Relaxed point defects in TlLa15O24 (R-3)

Each is one defect in a periodic cell, named by the atoms that it adds and removes. Nearby atoms may have rearranged, and its site needn't be the most stable one. Unless it was free, the lattice is the bulk crystal's, which may come from another functional.

Tl in place of one O atom (La30O47Tl3, charge +3), loosely relaxed in r2SCAN:
80
Lattice="7.9962 -4.6166 6.5791 -7.9962 -4.6166 6.5791 0 -9.2333 -6.5791" pbc="T T T"
La 2.178 -8.218 -3.141
O -2.011 -10.118 -2.751
La -2.062 -7.609 -2.787
O 1.904 -10.563 -2.662
O 0.187 -6.935 -2.644
O -0.281 -4.506 -0.851
O -3.864 -11.801 -0.83
O 4.248 -11.42 -0.776
O -0.216 -11.475 -0.635
O 2.078 -8.265 -0.635
O -1.902 -7.835 -0.522
La -5.975 -10.631 -0.178
La 1.973 -10.598 -0.163
La 0.268 -6.786 -0.152
La -2.198 -10.222 -0.133
La -0.088 -13.83 0.028
La -4.181 -13.971 0.193
O 2.073 -12.941 0.733
O 2.13 -5.483 0.732
O -4.305 -9.224 0.787
O -6.231 -12.737 1.004
O -0.018 -1.91 1.113
Tl 6.333 -14.174 1.498
O -1.794 -10.364 2.17
O 1.817 -10.198 2.192
O -0.076 -7.156 2.183
O 4.07 -7.234 2.427
O -3.71 -13.818 2.513
O -0.326 -13.763 2.464
O 5.816 -10.21 2.494
O -3.79 -6.693 2.458
O -2.078 -3.72 2.491
La 1.712 -12.545 3.114
La -3.738 -9.091 3.125
La 1.966 -6.105 3.061
La -3.953 -16.11 3.241
La -7.966 -9.211 3.275
Tl -0.014 -9.241 3.3
La -4 -2.351 3.339
La -2.014 -12.372 3.47
La 3.67 -9.35 3.473
La -1.734 -5.942 3.464
La -0.141 -2.504 3.546
O 3.642 -4.598 3.913
O 2.139 -14.758 4.064
O -4.108 -11.247 4.117
O -5.85 -8.326 4.08
O 3.697 -11.714 4.227
O 0.333 -4.731 4.189
O 0.065 -11.321 4.387
O -1.832 -8.28 4.379
O 1.78 -8.097 4.422
O -5.977 -5.635 5.401
O -0.168 -16.354 5.492
O 6.255 -5.584 5.516
O -2.156 -12.974 5.826
O 4.265 -9.192 5.825
O -2.16 -5.535 5.79
La 3.91 -4.494 6.151
La -6.233 -7.922 6.389
La -4.011 -11.518 6.555
La -1.771 -15.038 6.738
La -0.236 -11.621 6.74
La 3.92 -11.514 6.653
La 5.989 -7.876 6.721
La -1.981 -7.837 6.737
La 2.197 -8.18 6.763
O 1.827 -10.475 7.195
O -2.084 -10.193 7.193
O 0.216 -6.929 7.202
O 0.281 -13.908 7.409
O -4.219 -7.13 7.424
O 4.092 -6.489 7.497
O -1.852 -7.921 9.226
O -0.214 -11.502 9.261
O 2.09 -8.253 9.256
La 1.998 -10.647 9.639
La -2.213 -10.246 9.651
La 0.216 -6.781 9.654
Tl 0.307 -9.178 12.676

Tl in place of one O atom (La30O47Tl3, charge +5), relaxed in r2SCAN:
80
Lattice="7.9962 -4.6166 6.5791 -7.9962 -4.6166 6.5791 0 -9.2333 -6.5791" pbc="T T T"
O 1.861 -10.595 -2.76
O -2.01 -10.174 -2.802
O 0.211 -6.94 -2.702
O 4.13 -11.279 -0.854
O -0.251 -4.558 -0.902
O -3.852 -11.819 -0.848
O -0.237 -11.518 -0.695
O 2.07 -8.272 -0.667
O -1.914 -7.856 -0.636
Tl -7.571 -13.644 -0.265
La 3.906 -13.538 -0.312
La -5.959 -10.601 -0.184
La 1.926 -10.554 -0.165
La 0.261 -6.84 -0.192
La -2.187 -10.201 -0.15
La -0.096 -13.875 0.058
La -4.135 -13.992 0.209
La -2.038 -3.704 0.186
O -0.264 -1.777 0.555
O 2.041 -12.916 0.739
O 2.124 -5.477 0.713
O -4.281 -9.256 0.756
O 5.888 -12.814 1.032
O -6.124 -12.657 1.066
Tl 6.079 -14.812 1.653
O -1.758 -10.363 2.126
O 1.797 -10.212 2.165
O -0.059 -7.155 2.154
O 4.064 -7.234 2.375
O -3.741 -6.673 2.366
O -3.679 -13.856 2.518
O -0.311 -13.808 2.47
O 5.853 -10.095 2.511
O -1.984 -3.743 2.492
La 2.004 -6.114 3.048
La 1.713 -12.555 3.113
La -3.707 -9.105 3.089
La -7.931 -9.233 3.219
Tl -0.005 -9.26 3.272
La -5.78 -12.826 3.44
La 3.665 -9.373 3.403
La -4.086 -2.498 3.435
La -2 -12.389 3.461
La -1.702 -6.024 3.469
La 5.974 -12.227 3.57
La -0.058 -2.612 3.628
O 2.188 -14.823 4.03
O -5.795 -8.308 4.05
O 3.765 -4.659 4.014
O 3.728 -11.734 4.116
O -4.087 -11.237 4.092
O 0.379 -4.772 4.225
O 0.079 -11.344 4.378
O -1.821 -8.312 4.372
O 1.77 -8.124 4.373
O -5.973 -5.573 5.399
O -0.131 -16.41 5.46
O -2.158 -12.955 5.804
O 4.205 -9.282 5.776
O -2.148 -5.564 5.78
La -6.196 -7.945 6.297
La 3.881 -11.609 6.549
La -4.025 -11.536 6.508
La -1.802 -15.089 6.748
La -0.249 -11.652 6.705
La 2.152 -8.236 6.689
La -1.99 -7.852 6.718
O 1.809 -10.503 7.164
O -2.108 -10.207 7.215
O 0.209 -6.963 7.187
O 0.293 -13.912 7.363
O -4.229 -7.146 7.401
O 4.272 -6.541 7.365
O 2.102 -8.274 9.192
O -1.854 -7.962 9.21
O -0.227 -11.488 9.318
La -2.241 -10.28 9.509
La 2.016 -10.658 9.612
La 0.208 -6.82 9.632
La -3.952 -6.893 9.811

Tl in place of one O atom (La30O47Tl3, charge -1), relaxed in r2SCAN:
80
Lattice="7.9962 -4.6166 6.5791 -7.9962 -4.6166 6.5791 0 -9.2333 -6.5791" pbc="T T T"
Tl -0.298 -9.069 -5.301
La 4.018 -11.537 -3.252
La -0.225 -11.714 -3.025
La 2.247 -8.215 -3.007
La -2.052 -7.779 -2.866
O -2.07 -10.144 -2.742
O 1.867 -10.558 -2.635
O 0.18 -6.998 -2.648
O -3.954 -11.836 -0.829
O -0.297 -4.502 -0.846
O 4.272 -11.481 -0.743
O -0.219 -11.47 -0.579
O -1.872 -7.919 -0.572
O 2.053 -8.289 -0.55
La 2.012 -10.668 -0.126
La -2.272 -10.293 -0.142
La 0.225 -6.753 -0.136
La -0.043 -13.841 0.009
La 3.963 -6.877 -0.005
La -1.998 -3.21 0.243
La -4.23 -13.971 0.259
O 2.116 -13.029 0.701
O -4.373 -9.226 0.699
O 2.158 -5.469 0.704
O -6.18 -12.695 1.168
O 0.15 -2.127 1.157
O -2.091 -10.612 2.119
O -0.195 -6.759 2.134
O 2.202 -10.36 2.156
O -0.324 -13.767 2.388
O 4.067 -7.254 2.362
O -3.787 -6.718 2.379
O 5.832 -10.246 2.555
O -2.162 -3.714 2.611
O -3.698 -13.881 2.657
La 0.208 -15.953 3.043
La -5.934 -6.1 3.043
La 5.687 -5.692 3.036
La 1.779 -12.557 3.111
La -3.787 -9.156 3.093
La 1.904 -6.043 3.075
La 7.969 -9.236 3.319
La -4.024 -2.351 3.336
Tl -0.022 -9.234 3.358
La -1.969 -12.44 3.513
La 3.746 -9.327 3.523
La -1.843 -5.93 3.538
O 2.162 -14.762 4.022
O -5.897 -8.406 3.988
O 3.603 -4.607 3.992
O 3.769 -11.779 4.23
O -4.114 -11.262 4.194
O 0.283 -4.684 4.208
O 0.138 -11.748 4.5
O -2.282 -8.123 4.502
O 2.094 -7.846 4.498
O -0.21 -15.999 5.442
O 5.87 -5.938 5.437
O -5.696 -5.757 5.373
O -2.222 -12.962 5.914
O 4.336 -9.267 5.918
O -2.164 -5.464 5.927
La 4.055 -4.631 6.248
La 1.931 -15.269 6.381
La -6.192 -7.895 6.371
La 3.954 -11.548 6.609
La -1.808 -15.011 6.765
La -0.228 -11.654 6.777
La 2.216 -8.2 6.785
La -2.039 -7.808 6.779
O 1.835 -10.537 7.176
O -2.077 -10.179 7.181
O 0.192 -6.969 7.179
O 0.267 -13.904 7.498
O 3.89 -6.624 7.524
O -4.23 -7.155 7.551
O -0.245 -11.503 9.312
O 2.035 -8.303 9.305
O -1.861 -7.943 9.316
Tl 0.053 -9.266 11.602

Tl in place of one O atom (La30O47Tl3, charge -3, atomic moments summing to 0.9 μB), loosely relaxed in r2SCAN:
80
Lattice="7.9962 -4.6166 6.5791 -7.9962 -4.6166 6.5791 0 -9.2333 -6.5791" pbc="T T T"
Tl -0.252 -9.142 -5.202
La -4.016 -11.546 -3.264
La 4.003 -11.54 -3.262
La -0.239 -11.678 -3.026
La 2.202 -8.216 -3.032
La -2.031 -7.802 -2.877
O 1.88 -10.587 -2.608
O -2.113 -10.17 -2.611
O 0.183 -6.952 -2.591
O -3.947 -11.828 -0.865
O -0.31 -4.531 -0.868
O 4.257 -11.443 -0.796
O -0.211 -11.472 -0.541
O 2.042 -8.297 -0.531
O -1.866 -7.925 -0.535
La 2.028 -10.677 -0.142
La -2.271 -10.296 -0.136
La 0.222 -6.755 -0.133
La -0.034 -13.843 0.007
La 3.964 -6.904 0.001
La 6.181 -10.452 0.197
La -4.254 -13.921 0.26
La -1.985 -3.245 0.25
O 2.135 -13.043 0.684
O -4.365 -9.205 0.706
O 2.172 -5.476 0.703
O -5.971 -12.434 1.222
O 0.125 -2.404 1.196
O -2.1 -10.621 2.15
O 2.225 -10.359 2.151
O -0.197 -6.736 2.151
O -0.325 -13.778 2.379
O 4.082 -7.25 2.366
O -3.816 -6.697 2.392
O 5.839 -10.233 2.582
O -2.193 -3.716 2.639
O -3.702 -13.885 2.657
La 5.733 -5.668 3.035
La 1.796 -12.561 3.09
La -3.809 -9.159 3.096
La 1.92 -6.018 3.081
Tl -0.031 -9.235 3.333
La 7.969 -9.244 3.313
La -1.98 -12.466 3.519
La 3.764 -9.326 3.522
La -1.861 -5.914 3.541
O 2.168 -14.747 3.972
O -5.904 -8.392 3.975
O 3.632 -4.602 3.978
O 3.769 -11.786 4.241
O -4.126 -11.26 4.212
O 0.283 -4.674 4.214
O 0.139 -11.751 4.48
O -2.282 -8.119 4.484
O 2.086 -7.849 4.474
O -0.215 -15.899 5.377
O 5.824 -6.057 5.37
O -5.684 -5.745 5.37
O -2.228 -12.987 5.921
O 4.323 -9.285 5.916
O -2.172 -5.444 5.933
La 4.116 -4.628 6.276
La 1.937 -15.224 6.366
La -6.204 -7.9 6.371
La 3.958 -11.546 6.618
La -0.236 -11.677 6.767
La 2.22 -8.201 6.77
La -2.062 -7.793 6.771
O -2.075 -10.176 7.148
O 0.185 -6.981 7.149
O 1.821 -10.539 7.163
O 0.255 -13.913 7.493
O -4.248 -7.14 7.53
O 3.89 -6.63 7.488
O -0.256 -11.542 9.249
O 2.08 -8.282 9.245
O -1.891 -7.907 9.251
La 1.999 -10.668 9.642
La 0.212 -6.768 9.622
Tl -0.003 -9.237 11.748

Tl in place of one O atom (La30O47Tl3, charge +2, atomic moments summing to 0.8 μB), loosely relaxed in r2SCAN:
80
Lattice="7.9962 -4.6166 6.5791 -7.9962 -4.6166 6.5791 0 -9.2333 -6.5791" pbc="T T T"
Tl -0.243 -9.089 -5.228
La -4.023 -11.562 -3.253
La 3.99 -11.541 -3.274
La -0.009 -4.629 -3.268
La 2.266 -8.204 -3.025
La -2.064 -7.77 -2.884
O -2.082 -10.145 -2.723
O 1.858 -10.552 -2.639
O 0.178 -6.992 -2.641
O -3.914 -11.836 -0.825
O -0.32 -4.535 -0.846
O 4.248 -11.423 -0.744
O -0.224 -11.5 -0.598
O 2.073 -8.275 -0.575
O -1.895 -7.901 -0.596
La -6.009 -10.668 -0.166
La 1.752 -3.32 -0.171
La 1.964 -10.639 -0.136
La -2.23 -10.265 -0.147
La 0.22 -6.802 -0.142
La -0.055 -13.839 0.01
La 3.959 -6.897 0.008
La -2.002 -3.196 0.236
La -4.241 -13.982 0.254
O 2.112 -12.963 0.763
O -4.305 -9.243 0.766
O 2.11 -5.517 0.773
O -6.114 -12.673 1.18
O 0.132 -2.194 1.172
O -1.782 -10.361 2.183
O 1.824 -10.211 2.212
O -0.124 -7.167 2.196
O -0.319 -13.725 2.436
O 4.025 -7.27 2.424
O -3.757 -6.742 2.428
O 5.802 -10.253 2.493
O -3.673 -13.874 2.615
O -2.167 -3.743 2.569
La 0.219 -15.955 3.039
La -5.947 -6.102 3.037
La 5.678 -5.685 3.042
La 1.713 -12.531 3.122
La -3.732 -9.114 3.107
La 1.921 -6.119 3.1
Tl -0.025 -9.243 3.314
La -1.991 -12.37 3.488
La 3.694 -9.387 3.5
La -1.767 -5.951 3.51
La -0.233 -2.5 3.537
O -5.864 -8.381 4.022
O 2.126 -14.739 4.053
O 3.605 -4.655 4.063
O 3.724 -11.755 4.196
O -4.066 -11.235 4.173
O 0.275 -4.741 4.178
O 0.07 -11.319 4.422
O -1.864 -8.288 4.421
O 1.749 -8.136 4.418
O -5.945 -5.669 5.429
O -0.177 -16.209 5.487
O 6.04 -5.764 5.507
O -2.16 -12.933 5.844
O 4.281 -9.224 5.837
O -2.175 -5.536 5.847
La 4.071 -4.549 6.303
La 3.97 -11.535 6.607
La -1.788 -14.996 6.739
La -0.233 -11.618 6.767
La 2.19 -8.221 6.766
La -1.995 -7.832 6.769
O 1.861 -10.557 7.199
O -2.111 -10.198 7.217
O 0.196 -6.937 7.204
O 0.274 -13.888 7.445
O -4.216 -7.164 7.486
O 3.885 -6.623 7.461
O -0.245 -11.49 9.317
O 2.028 -8.3 9.296
O -1.862 -7.952 9.311
Tl 0.026 -9.252 11.638

Tl in place of one O atom (La30O47Tl3, charge +4, atomic moments summing to 0.8 μB), loosely relaxed in r2SCAN:
80
Lattice="7.9962 -4.6166 6.5791 -7.9962 -4.6166 6.5791 0 -9.2333 -6.5791" pbc="T T T"
La 2.19 -8.209 -3.125
O -1.999 -10.097 -2.876
La -2.046 -7.604 -2.851
O 1.912 -10.571 -2.66
O 0.192 -6.928 -2.657
O -0.282 -4.518 -0.869
O -3.84 -11.791 -0.832
O -0.241 -11.466 -0.672
O 4.228 -11.426 -0.749
O 2.08 -8.26 -0.632
O -1.907 -7.843 -0.585
La -5.966 -10.604 -0.18
La 1.95 -10.581 -0.154
La 0.266 -6.797 -0.164
La -2.193 -10.208 -0.113
La -0.118 -13.829 0.045
La -4.168 -13.972 0.205
La -2.015 -3.388 0.161
O 2.032 -12.924 0.744
O 2.119 -5.483 0.729
O -4.291 -9.222 0.783
O -6.207 -12.704 1.033
O -0.029 -1.957 1.094
Tl 6.232 -14.39 1.456
O -1.794 -10.365 2.152
O 1.809 -10.195 2.195
O -0.086 -7.171 2.171
O 4.08 -7.223 2.435
O -3.78 -6.693 2.44
O -3.702 -13.815 2.519
O -0.331 -13.765 2.481
O 5.825 -10.203 2.472
O -2.059 -3.754 2.483
La 1.709 -12.543 3.122
La -3.739 -9.088 3.126
La 1.965 -6.121 3.052
La -3.945 -16.102 3.243
La -7.953 -9.207 3.258
Tl -0.011 -9.242 3.303
La -4.029 -2.407 3.359
La -2.013 -12.364 3.477
La 3.668 -9.349 3.456
La -1.731 -5.972 3.473
La -0.086 -2.549 3.543
O 3.643 -4.601 3.907
O 2.16 -14.771 4.057
O -4.104 -11.237 4.124
O -5.844 -8.315 4.074
O 3.714 -11.711 4.199
O 0.349 -4.752 4.212
O 0.064 -11.31 4.39
O -1.832 -8.301 4.391
O 1.781 -8.103 4.42
O -5.982 -5.611 5.41
O -0.151 -16.32 5.508
O 6.246 -5.413 5.654
O -2.157 -12.95 5.829
O 4.249 -9.208 5.821
O -2.169 -5.545 5.792
La 3.828 -4.474 6.141
La -6.225 -7.922 6.379
La -4.016 -11.504 6.558
La 3.909 -11.533 6.63
La -1.774 -15.01 6.718
La -0.233 -11.605 6.739
La 2.18 -8.189 6.748
La -1.987 -7.835 6.744
O 1.824 -10.469 7.193
O -2.088 -10.187 7.24
O 0.213 -6.926 7.204
O 0.292 -13.878 7.397
O -4.221 -7.123 7.432
O 4.167 -6.472 7.525
O 2.091 -8.252 9.24
O -1.85 -7.925 9.234
O -0.221 -11.484 9.293
La 2.007 -10.647 9.642
La -2.215 -10.236 9.645
La 0.215 -6.777 9.659
Tl 0.354 -9.116 12.761

Tl in place of one O atom (La30O47Tl3, charge -2, atomic moments summing to 0.5 μB), loosely relaxed in r2SCAN:
80
Lattice="7.9962 -4.6166 6.5791 -7.9962 -4.6166 6.5791 0 -9.2333 -6.5791" pbc="T T T"
Tl -0.227 -9.11 -5.174
La 4.02 -11.544 -3.265
La -0.021 -4.615 -3.258
La -0.221 -11.674 -3.034
La 2.208 -8.223 -3.023
La -2.017 -7.805 -2.85
O 1.903 -10.585 -2.6
O -2.13 -10.167 -2.642
O 0.193 -6.938 -2.579
O -3.96 -11.835 -0.827
O 4.295 -11.497 -0.753
O -0.295 -4.509 -0.848
O -0.206 -11.462 -0.564
O 2.048 -8.304 -0.549
O -1.866 -7.921 -0.546
La 2.038 -10.683 -0.128
La -2.278 -10.305 -0.122
La 0.236 -6.742 -0.12
La -0.037 -13.842 -0.001
La 3.96 -6.893 -0.014
La -4.255 -13.955 0.261
La -1.98 -3.229 0.252
O 2.141 -13.052 0.683
O -4.377 -9.222 0.704
O 2.174 -5.468 0.707
O -6.127 -12.617 1.165
O 0.149 -2.227 1.164
O -2.089 -10.6 2.149
O 2.222 -10.369 2.156
O -0.194 -6.752 2.151
O 4.078 -7.262 2.347
O -0.319 -13.771 2.372
O -3.828 -6.692 2.402
O 5.844 -10.273 2.56
O -2.16 -3.704 2.633
O -3.709 -13.882 2.655
La 5.714 -5.687 3.011
La 1.797 -12.564 3.1
La -3.81 -9.15 3.098
La 1.907 -6.029 3.075
La -4.023 -2.344 3.336
Tl -0.025 -9.241 3.358
La -1.975 -12.453 3.5
La 3.758 -9.329 3.517
La -1.852 -5.919 3.529
O 2.172 -14.755 4.003
O -5.905 -8.38 3.992
O 3.613 -4.604 3.976
O 3.782 -11.786 4.241
O -4.134 -11.265 4.19
O 0.286 -4.665 4.205
O 0.141 -11.758 4.482
O -2.288 -8.116 4.488
O 2.113 -7.839 4.488
O 5.795 -6.071 5.345
O -0.215 -15.888 5.367
O -5.731 -5.732 5.387
O -2.224 -12.971 5.902
O 4.338 -9.282 5.919
O -2.172 -5.456 5.918
La 4.094 -4.654 6.226
La 1.924 -15.263 6.37
La -6.203 -7.884 6.376
La 3.938 -11.543 6.63
La -1.796 -15.022 6.758
La -0.227 -11.664 6.765
La 2.23 -8.197 6.779
La -2.041 -7.803 6.769
O -2.074 -10.179 7.142
O 0.195 -6.974 7.146
O 1.817 -10.526 7.171
O 0.27 -13.91 7.497
O -4.228 -7.147 7.533
O 3.913 -6.616 7.52
O -0.261 -11.531 9.258
O 2.064 -8.284 9.258
O -1.872 -7.924 9.271
La 0.217 -6.751 9.612
La 1.991 -10.664 9.655
Tl -0.068 -9.22 11.741

Tl in place of one La atom (La29O48Tl3, charge -2), loosely relaxed in r2SCAN:
80
Lattice="7.9962 -4.6166 6.5791 -7.9962 -4.6166 6.5791 0 -9.2333 -6.5791" pbc="T T T"
La 0 -4.619 -3.292
La -0.218 -11.618 -3.106
O 1.901 -10.527 -2.708
O -2.133 -10.153 -2.709
O 0.195 -6.96 -2.684
O 4.291 -11.299 -0.896
O -0.315 -4.544 -0.855
O -3.92 -11.854 -0.842
O -0.145 -11.188 -0.709
O 2.089 -8.27 -0.62
O -1.878 -7.901 -0.628
La 4.267 -13.68 -0.178
La -5.989 -10.696 -0.185
La 2.02 -10.646 -0.16
La -2.201 -10.259 -0.192
La 0.225 -6.829 -0.188
La 1.715 -3.315 -0.167
Tl -0.001 -13.848 0
La 3.996 -6.927 -0.005
O 2.14 -5.53 0.731
O -4.31 -9.23 0.771
O 2.43 -12.781 0.95
O 6.167 -12.868 1.101
O -6.24 -12.723 1.111
O 0.068 -2.057 1.092
O -1.81 -10.386 2.167
O 1.815 -10.167 2.212
O -0.068 -7.212 2.152
O 4.1 -7.244 2.429
O -3.758 -6.716 2.413
O -3.708 -13.833 2.52
O 5.843 -10.127 2.512
O -2.184 -3.696 2.493
O -0.312 -13.845 2.802
La 1.718 -12.569 3.129
La -3.719 -9.088 3.098
La 1.987 -6.064 3.094
La -5.977 -6.031 3.116
Tl 0.001 -9.233 3.287
La 3.993 -2.309 3.287
La -1.717 -5.897 3.443
La -5.777 -12.827 3.461
La -1.994 -12.402 3.48
La 5.973 -12.431 3.456
La 3.718 -9.381 3.473
O 0.31 -4.623 3.773
O 2.174 -14.771 4.082
O -4.1 -11.219 4.145
O -5.845 -8.337 4.062
O 3.708 -4.637 4.055
O 3.755 -11.75 4.16
O 0.068 -11.257 4.42
O -1.815 -8.3 4.356
O 1.813 -8.08 4.406
O -0.071 -16.406 5.484
O 6.236 -5.746 5.462
O -6.169 -5.598 5.473
O -2.432 -5.684 5.621
O -2.139 -12.938 5.845
O 4.307 -9.23 5.801
La 4 -11.54 6.575
Tl 7.994 -4.616 6.576
La -1.719 -15.153 6.745
La -2.012 -7.82 6.723
La -0.228 -11.629 6.761
La 2.194 -8.208 6.766
La 5.991 -7.771 6.765
La -4.267 -4.784 6.752
O 1.88 -10.566 7.2
O -2.096 -10.195 7.192
O 0.145 -7.27 7.284
O 0.312 -13.919 7.426
O 3.917 -6.612 7.41
O -4.288 -7.169 7.467
O -0.196 -11.511 9.257
O 2.131 -8.31 9.283
O -1.909 -7.937 9.276
La -2.214 -10.253 9.691
La 0.207 -6.858 9.682
La 3.997 -6.921 9.864

Tl in place of one La atom (La29O48Tl3, charge -1, atomic moments summing to 0.8 μB), relaxed in r2SCAN:
80
Lattice="7.9962 -4.6166 6.5791 -7.9962 -4.6166 6.5791 0 -9.2333 -6.5791" pbc="T T T"
La -0.223 -11.661 -3.103
La 2.203 -8.221 -3.109
La -1.999 -7.834 -3.116
O 1.875 -10.552 -2.676
O -2.095 -10.188 -2.68
O 0.198 -6.956 -2.673
O 4.242 -11.312 -0.866
O -3.931 -11.844 -0.846
O -0.306 -4.541 -0.848
O -0.2 -11.418 -0.639
O 2.077 -8.28 -0.614
O -1.875 -7.917 -0.619
La 4.263 -13.7 -0.195
La -6.002 -10.691 -0.195
La 1.983 -10.663 -0.172
La -2.213 -10.266 -0.177
La 0.224 -6.824 -0.177
La 1.731 -3.308 -0.183
O 2.282 -12.889 0.836
O -4.305 -9.237 0.769
O 2.137 -5.52 0.752
O 6.151 -12.88 1.099
O -6.242 -12.719 1.109
O 0.082 -2.082 1.102
O -1.798 -10.36 2.18
O 1.837 -10.193 2.189
O -0.075 -7.182 2.176
O 4.099 -7.24 2.433
O -3.767 -6.703 2.431
O -3.721 -13.836 2.532
O 5.843 -10.144 2.519
O -2.152 -3.716 2.515
O -0.322 -13.787 2.597
La 1.718 -12.55 3.094
La -3.727 -9.079 3.102
La 2 -6.078 3.105
La -5.996 -6.018 3.11
Tl -0.001 -9.233 3.284
La 7.993 -9.231 3.288
La -2.001 -12.39 3.47
La 3.727 -9.385 3.474
La -1.721 -5.916 3.48
O 0.32 -4.679 3.973
O 3.717 -4.628 4.042
O 2.151 -14.75 4.056
O 3.766 -11.764 4.14
O -4.102 -11.227 4.139
O -5.846 -8.325 4.053
O 0.072 -11.283 4.396
O -1.836 -8.273 4.383
O 1.795 -8.109 4.392
O -0.084 -16.385 5.472
O 6.241 -5.744 5.464
O -6.153 -5.586 5.474
O -2.282 -5.576 5.737
O -2.141 -12.946 5.822
O 4.304 -9.23 5.807
La -4 -11.54 6.576
La 3.995 -11.542 6.575
Tl 0.001 -4.616 6.575
La -0.226 -11.644 6.748
La 2.213 -8.197 6.748
La -1.988 -7.802 6.744
La -1.732 -15.158 6.755
La 5.999 -7.771 6.766
La -4.264 -4.766 6.767
O 1.871 -10.547 7.192
O -2.078 -10.186 7.187
O 0.198 -7.049 7.213
O 0.303 -13.926 7.424
O -4.245 -7.153 7.441
O 3.929 -6.62 7.42
O -0.2 -11.508 9.245
O -1.876 -7.916 9.25
O 2.092 -8.279 9.252
La -2.208 -10.247 9.684
La 0.221 -6.803 9.676
La -3.997 -6.923 9.866
La 3.997 -6.925 9.866
Tl 0 -9.233 13.156
